Relaxed crystal structures

Sr3Bi2O (Pbam), no spin, relaxed in r2SCAN:
{"group": "Pbam", "cell": {"a": 12.13, "b": 12.586, "c": 4.878}, "sites": [["Sr", "4g", 0.2547, 0.2353, 0], ["Sr", "4h", 0.0353, 0.1676, 0.5], ["Sr", "4h", 0.3222, 0.0244, 0.5], ["Bi", "4g", 0.1212, 0.9704, 0], ["Bi", "4g", 0.5108, 0.1218, 0], ["O", "4h", 0.2285, 0.1895, 0.5]]}

Ba3Bi2O (Pbam), no spin, relaxed in r2SCAN:
{"group": "Pbam", "cell": {"a": 12.76, "b": 13.104, "c": 5.15}, "sites": [["Ba", "4g", 0.2559, 0.2366, 0], ["Ba", "4h", 0.0344, 0.1688, 0.5], ["Ba", "4h", 0.3211, 0.0197, 0.5], ["Bi", "4g", 0.1158, 0.9742, 0], ["Bi", "4g", 0.513, 0.116, 0], ["O", "4h", 0.2289, 0.1883, 0.5]]}
